Relaxed structures: Pnma Ca3AsN(100) on Pm-3m SrTiO3(110)

1 cell of Ca3AsN(100) on 3 of SrTiO3(110), with [001] along [1-11]; the film is strained by +0.9% and +0.7% in the plane and −0.3% along its normal. The learned potential PET-MAD placed the film on the substrate, for up to three pairs of terminations. DFT then relaxed up to 6 Å on each side of the interface, with the rest of the substrate held and the rest of the film rigid, and the same atoms of each slab alone.

The interface (14 As, 42 Ca, 14 N, 63 O, 21 Sr and 21 Ti atoms), relaxed in r2SCAN+rVV10:
175
Lattice="3.902 5.5182 0 -7.804 5.5182 0 0 0 56" pbc="T T F"
O -5.85 4.438 6.553
O -1.948 4.438 6.553
O 1.954 4.438 6.553
O 0.002 2.602 7.458
O -3.9 8.12 7.458
O 0.002 8.12 7.458
Sr 0.002 0.075 7.635
Ti -1.95 3.034 7.581
Ti 1.952 3.034 7.581
Sr -3.901 5.593 7.635
Sr 0.001 5.593 7.635
Ti -1.95 8.552 7.581
O -5.852 6.721 8.872
O -1.95 6.721 8.872
O 1.952 6.721 8.872
O -1.952 3.964 9.132
O 1.951 3.964 9.132
O -1.952 9.482 9.132
Sr -3.901 2.793 10.405
Sr 0.001 2.793 10.405
O -3.902 5.501 10.367
O 0 5.502 10.367
Ti -5.851 5.583 10.359
Ti -1.949 5.583 10.359
Ti 1.953 5.583 10.359
Sr -3.901 8.312 10.405
O -3.902 11.02 10.367
O -1.951 1.38 11.752
O -5.853 4.139 11.752
O -1.951 4.139 11.752
O 1.951 4.139 11.752
O -5.853 6.898 11.752
O -1.951 6.898 11.752
Sr 0 0 13.131
O -3.902 2.759 13.131
Ti -1.951 2.759 13.131
O 0 2.759 13.131
Ti 1.951 2.759 13.131
Sr -3.902 5.518 13.131
Sr 0 5.518 13.131
O -3.902 8.277 13.131
Ti -1.951 8.277 13.131
O -1.951 1.38 14.511
O -5.853 4.139 14.511
O -1.951 4.139 14.511
O 1.951 4.139 14.511
O -5.853 6.898 14.511
O -1.951 6.898 14.511
O 0 0 15.89
Sr -3.902 2.759 15.89
Sr 0 2.759 15.89
Ti -5.853 5.518 15.89
O -3.902 5.518 15.89
Ti -1.951 5.518 15.89
O 0 5.518 15.89
Ti 1.951 5.518 15.89
Sr -3.902 8.277 15.89
O -1.951 1.38 17.27
O -5.853 4.139 17.27
O -1.951 4.139 17.27
O 1.951 4.139 17.27
O -5.853 6.898 17.27
O -1.951 6.898 17.27
Sr 0 0 18.649
O -3.902 2.759 18.649
Ti -1.951 2.759 18.649
O 0 2.759 18.649
Ti 1.951 2.759 18.649
Sr -3.902 5.518 18.649
Sr 0 5.518 18.649
O -3.902 8.277 18.649
Ti -1.951 8.277 18.649
O -1.964 4.146 20.037
O -5.86 4.189 19.992
O 1.971 4.198 19.971
O -1.928 6.929 20.135
O -1.961 1.411 20.152
O -5.873 6.954 20.154
Sr -0.045 2.748 21.335
Sr -3.883 8.273 21.302
Sr 0.008 8.252 21.302
Ti -5.854 5.532 21.41
O -3.899 5.521 21.427
Ti -1.949 5.529 21.418
Ti 1.941 5.506 21.423
O -0.01 5.417 21.452
O -3.9 11.001 21.498
O 1.957 3.801 22.539
O -1.877 9.365 22.59
O -2.085 3.891 22.757
O -1.907 6.602 23.023
O -5.821 6.545 23.075
O 1.889 6.549 23.076
Ti 1.928 2.8 24.001
O -0.008 2.525 24.103
Ti -1.991 2.751 24.147
Sr -3.855 5.466 24.122
Ti -1.974 8.362 24.062
O -3.874 8.064 24.163
Sr -3.88 10.959 24.232
Sr -0.047 5.391 24.264
O -0.051 7.916 24.468
O -5.748 4.225 25.243
O 1.954 4.193 25.17
O -1.941 3.92 25.52
Ca -4.393 3.186 26.816
Ca 2.002 3.898 27.324
Ca -1.318 3.721 27.809
N 0.686 2.268 28.319
N -3.485 4.729 28.283
Ca -5.453 6.064 28.327
As 0.467 6.252 28.371
As -3.243 9.016 28.615
Ca -0.688 0.753 29.659
Ca -2.433 6.314 29.776
Ca -4.15 3.354 29.968
Ca 1.431 3.233 30.288
Ca 0.396 6.045 31.649
Ca -3.242 9.163 31.574
As -1.39 3.481 31.652
N 2.493 4.889 31.655
As -5.264 6.252 31.745
N -1.378 7.624 31.675
Ca -0.453 0.982 33.097
Ca -4.076 3.542 33.099
Ca 1.778 3.542 33.497
Ca -2.403 6.5 33.499
Ca -5.445 6.043 34.936
As 0.548 6.235 34.882
N 0.546 2.098 34.966
Ca -1.27 3.668 34.995
N -3.358 4.857 34.967
As -3.359 8.993 35.046
Ca -0.686 0.651 36.434
Ca -4.309 3.211 36.434
Ca 1.545 3.211 36.834
Ca -2.637 6.168 36.835
As -1.408 3.472 38.218
N 2.497 4.857 38.301
Ca 0.409 6.042 38.331
N -1.404 7.616 38.302
Ca -3.221 9.186 38.273
As -5.306 6.234 38.383
Ca -0.453 0.982 39.77
Ca -4.076 3.542 39.771
Ca 1.778 3.542 40.169
Ca -2.403 6.5 40.172
N 0.546 2.098 41.638
N -3.358 4.857 41.639
Ca -5.445 6.043 41.608
As 0.548 6.235 41.554
Ca -1.27 3.668 41.667
As -3.359 8.993 41.718
Ca -0.686 0.651 43.106
Ca -4.309 3.211 43.106
Ca 1.545 3.211 43.506
Ca -2.637 6.168 43.508
As -1.467 3.494 44.913
N 2.479 4.828 44.944
N -1.397 7.616 44.929
Ca -3.22 9.184 44.945
Ca 0.433 6.058 44.984
As -5.313 6.238 45.028
Ca -0.409 0.962 46.321
Ca -2.533 6.301 46.513
Ca -4.247 3.376 46.731
Ca 1.741 3.531 46.944
As 0.56 6.23 48.102
As -3.256 9.024 48.125
N 0.405 1.885 48.293
Ca -1.327 3.577 48.283
Ca -5.356 6.087 48.316
N -3.154 5.117 48.37
Ca 3.185 5.863 49.428
Ca -2.058 6.679 49.517

The strained slab of Pnma Ca3AsN(100) alone (14 As, 42 Ca and 14 N atoms), relaxed in r2SCAN+rVV10:
70
Lattice="3.902 5.5182 0 -7.804 5.5182 0 0 0 35.84" pbc="T T F"
Ca -0.794 8.446 6.696
Ca 1.798 3.794 6.787
N -3.593 4.511 7.828
N 0.661 2.237 7.907
Ca -1.391 3.54 7.897
Ca -5.412 6.064 7.927
As 0.425 6.126 8.071
As -3.393 8.923 8.099
Ca -0.671 0.577 9.279
Ca -2.481 6.257 9.495
Ca -4.219 3.351 9.694
Ca 1.456 3.161 9.886
As -1.436 3.399 11.171
Ca -3.277 9.092 11.23
N 2.482 4.803 11.255
Ca 0.385 5.978 11.274
As -5.284 6.138 11.281
N -1.442 7.54 11.268
Ca -0.482 0.909 12.715
Ca -4.105 3.469 12.716
Ca 1.749 3.469 13.115
Ca -2.432 6.427 13.117
As 0.519 6.162 14.499
N 0.517 2.024 14.584
Ca -1.299 3.595 14.612
N -3.387 4.784 14.585
Ca -5.474 5.969 14.553
As -3.388 8.92 14.664
Ca -0.715 0.578 16.051
Ca -4.338 3.138 16.051
Ca 1.516 3.138 16.452
Ca -2.666 6.095 16.453
As -1.437 3.399 17.835
N 2.469 4.784 17.919
Ca 0.38 5.969 17.948
N -1.433 7.542 17.92
Ca -3.25 9.112 17.89
As -5.334 6.161 18
Ca -0.482 0.909 19.387
Ca -4.105 3.469 19.389
Ca 1.749 3.469 19.787
Ca -2.432 6.427 19.789
Ca -5.474 5.969 21.226
As 0.519 6.162 21.172
N 0.517 2.024 21.256
Ca -1.299 3.595 21.285
N -3.387 4.784 21.257
As -3.388 8.92 21.336
Ca -0.715 0.578 22.723
Ca -4.338 3.138 22.723
Ca 1.516 3.138 23.124
Ca -2.666 6.095 23.125
As -1.496 3.421 24.53
N -1.426 7.543 24.547
N 2.45 4.754 24.561
Ca 0.404 5.985 24.602
As -5.342 6.164 24.646
Ca -3.249 9.111 24.563
Ca -0.438 0.889 25.939
Ca -2.562 6.227 26.131
Ca -4.276 3.302 26.348
Ca 1.712 3.458 26.562
As 0.532 6.157 27.72
As -3.285 8.951 27.743
N 0.376 1.812 27.911
Ca -1.356 3.503 27.901
Ca -5.385 6.013 27.934
N -3.183 5.043 27.988
Ca 3.156 5.789 29.046
Ca -2.087 6.606 29.135

The interface (14 As, 42 Ca, 14 N, 63 O, 21 Sr and 21 Ti atoms), relaxed in r2SCAN+rVV10:
175
Lattice="3.902 5.5182 0 -7.804 5.5182 0 0 0 56" pbc="T T F"
O -5.85 4.438 6.654
O -1.948 4.438 6.654
O 1.954 4.438 6.654
O 0.002 2.602 7.56
O -3.9 8.12 7.56
O 0.002 8.12 7.56
Sr 0.002 0.075 7.736
Ti -1.95 3.034 7.683
Ti 1.952 3.034 7.683
Sr -3.901 5.593 7.736
Sr 0.001 5.593 7.736
Ti -1.95 8.552 7.683
O -5.852 6.721 8.973
O -1.95 6.721 8.973
O 1.952 6.721 8.973
O -1.952 3.964 9.233
O 1.951 3.964 9.233
O -1.952 9.482 9.233
Sr -3.901 2.793 10.506
Sr 0.001 2.793 10.506
O -3.902 5.501 10.468
O 0 5.502 10.468
Ti -5.851 5.583 10.46
Ti -1.949 5.583 10.46
Ti 1.953 5.583 10.46
Sr -3.901 8.312 10.506
O -3.902 11.02 10.468
O -1.951 1.38 11.853
O -5.853 4.139 11.853
O -1.951 4.139 11.853
O 1.951 4.139 11.853
O -5.853 6.898 11.853
O -1.951 6.898 11.853
Sr 0 0 13.232
O -3.902 2.759 13.232
Ti -1.951 2.759 13.232
O 0 2.759 13.232
Ti 1.951 2.759 13.232
Sr -3.902 5.518 13.232
Sr 0 5.518 13.232
O -3.902 8.277 13.232
Ti -1.951 8.277 13.232
O -1.951 1.38 14.612
O -5.853 4.139 14.612
O -1.951 4.139 14.612
O 1.951 4.139 14.612
O -5.853 6.898 14.612
O -1.951 6.898 14.612
O 0 0 15.992
Sr -3.902 2.759 15.992
Sr 0 2.759 15.992
Ti -5.853 5.518 15.992
O -3.902 5.518 15.992
Ti -1.951 5.518 15.992
O 0 5.518 15.992
Ti 1.951 5.518 15.992
Sr -3.902 8.277 15.992
O -1.951 1.38 17.371
O -5.853 4.139 17.371
O -1.951 4.139 17.371
O 1.951 4.139 17.371
O -5.853 6.898 17.371
O -1.951 6.898 17.371
Sr 0 0 18.751
O -3.902 2.759 18.751
Ti -1.951 2.759 18.751
O 0 2.759 18.751
Ti 1.951 2.759 18.751
Sr -3.902 5.518 18.751
Sr 0 5.518 18.751
O -3.902 8.277 18.751
Ti -1.951 8.277 18.751
O -5.849 4.151 20.134
O -1.941 4.191 20.09
O 1.948 4.182 20.096
O -1.952 1.438 20.233
O -5.826 6.93 20.239
O -1.973 6.933 20.243
Sr 0.01 2.746 21.422
Sr -3.902 8.267 21.402
Ti -5.852 5.532 21.525
Ti -1.967 5.519 21.511
Ti 1.981 5.557 21.5
Sr -0.011 8.278 21.456
O -3.891 11.021 21.503
O -3.908 5.42 21.575
O 0.008 5.517 21.562
O -1.894 3.86 22.698
O 1.995 3.89 22.72
O -2.091 9.421 22.837
O -5.83 6.62 23.125
O -2 6.603 23.146
O 2.025 6.614 23.116
Sr 0.07 5.488 24.105
Ti -1.933 2.893 24.202
Ti 1.913 2.86 24.174
O 0.033 8.094 24.214
Ti -1.984 8.299 24.231
O 0.029 2.537 24.303
Sr -3.866 10.976 24.319
Sr -3.944 5.402 24.37
O -3.967 7.939 24.599
O -1.858 4.338 25.296
O 1.98 4.229 25.391
O -1.912 9.507 25.549
Ca -4.759 8.397 27.011
Ca -1.186 5.226 27.268
Ca -1.527 8.934 27.787
N 0.037 7.032 28.247
Ca 2.066 5.731 28.322
N -3.753 9.865 28.362
As -3.714 5.904 28.509
As 0.279 3.088 28.559
Ca -6.579 6.038 29.62
Ca -2.589 3.113 29.679
Ca -0.882 6.143 30.225
Ca -4.389 8.619 30.205
Ca 0.274 3.193 31.585
N -1.834 4.401 31.637
Ca -3.908 5.57 31.631
As 2.078 5.799 31.61
N -5.688 7.141 31.669
As -1.796 8.537 31.85
Ca -2.757 2.759 33.094
Ca -6.938 5.717 33.095
Ca -1.086 5.716 33.493
Ca -4.709 8.277 33.496
As 0.144 3.023 34.878
Ca -1.667 8.734 34.932
Ca 1.962 5.59 34.991
As -3.753 5.784 35.042
N 0.146 7.161 34.962
N -3.754 9.92 34.963
Ca -2.524 3.089 36.43
Ca -6.705 6.048 36.43
Ca -0.853 6.047 36.83
Ca -4.475 8.609 36.832
As 2.1 5.787 38.214
Ca 0.283 3.217 38.327
N -1.806 4.402 38.297
Ca -3.891 5.591 38.269
N -5.707 7.161 38.299
As -1.806 8.543 38.379
Ca -2.757 2.759 39.766
Ca -6.938 5.717 39.767
Ca -1.086 5.716 40.166
Ca -4.709 8.277 40.168
As 0.144 3.023 41.55
N 0.146 7.161 41.635
Ca -1.667 8.734 41.604
N -3.754 9.92 41.635
Ca 1.962 5.59 41.663
As -3.753 5.784 41.715
Ca -2.524 3.089 43.102
Ca -6.705 6.048 43.102
Ca -0.853 6.047 43.503
Ca -4.475 8.609 43.504
As 2.085 5.768 44.826
N -1.791 4.41 44.944
Ca -3.87 5.622 44.949
N -5.703 7.176 44.944
Ca 0.285 3.22 44.951
As -1.829 8.508 45.008
Ca -2.814 2.718 46.301
Ca -6.957 5.65 46.303
Ca -1.096 5.616 46.943
Ca -4.801 8.236 46.946
As 0.067 2.918 48.06
As -3.891 5.599 48.14
N 0.244 7.243 48.249
Ca -1.818 8.524 48.188
Ca 1.902 5.509 48.266
N -3.713 10.04 48.25
Ca -2.563 3.255 49.421
Ca -6.547 6.07 49.424

The strained slab of Pnma Ca3AsN(100) alone (14 As, 42 Ca and 14 N atoms), relaxed in r2SCAN+rVV10:
70
Lattice="3.902 5.5182 0 -7.804 5.5182 0 0 0 35.84" pbc="T T F"
Ca -1.052 5.526 6.793
Ca -4.887 8.237 6.794
N 0.054 7.068 7.949
Ca -1.622 8.786 7.948
Ca 2.121 5.802 8.025
N -3.801 9.794 7.95
As 0.279 3.199 8.052
As -3.664 5.898 8.123
Ca -2.518 3.201 9.268
Ca -6.589 6.081 9.269
Ca -0.765 6.08 9.905
Ca -4.455 8.691 9.907
N -1.803 4.401 11.247
As 2.137 5.822 11.188
N -5.694 7.153 11.248
Ca 0.264 3.174 11.266
Ca -3.876 5.597 11.26
As -1.772 8.57 11.359
Ca -2.747 2.757 12.713
Ca -6.928 5.715 12.714
Ca -1.076 5.715 13.113
Ca -4.699 8.276 13.115
As 0.154 3.022 14.497
Ca 1.972 5.589 14.61
N 0.156 7.16 14.581
Ca -1.657 8.733 14.551
N -3.744 9.919 14.582
As -3.743 5.782 14.662
Ca -2.514 3.088 16.049
Ca -6.695 6.046 16.049
Ca -0.843 6.046 16.45
Ca -4.465 8.607 16.451
As 2.11 5.785 17.833
Ca 0.293 3.215 17.946
N -1.795 4.4 17.917
Ca -3.881 5.59 17.888
N -5.697 7.16 17.918
As -1.796 8.542 17.998
Ca -2.747 2.757 19.385
Ca -6.928 5.715 19.387
Ca -1.076 5.715 19.785
Ca -4.699 8.276 19.787
As 0.154 3.022 21.17
Ca -1.657 8.733 21.224
Ca 1.972 5.589 21.283
As -3.743 5.782 21.334
N 0.156 7.16 21.254
N -3.744 9.919 21.255
Ca -2.514 3.088 22.721
Ca -6.695 6.046 22.721
Ca -0.843 6.046 23.122
Ca -4.465 8.607 23.123
As 2.095 5.766 24.445
Ca 0.295 3.219 24.57
N -1.781 4.409 24.563
Ca -3.86 5.62 24.568
N -5.693 7.175 24.563
As -1.819 8.507 24.627
Ca -2.804 2.716 25.92
Ca -6.947 5.648 25.922
Ca -1.086 5.615 26.563
Ca -4.791 8.235 26.565
As 0.077 2.917 27.679
As -3.881 5.598 27.759
Ca -1.808 8.523 27.807
Ca 1.912 5.508 27.885
N 0.254 7.241 27.868
N -3.703 10.039 27.87
Ca -2.553 3.253 29.041
Ca -6.537 6.069 29.043
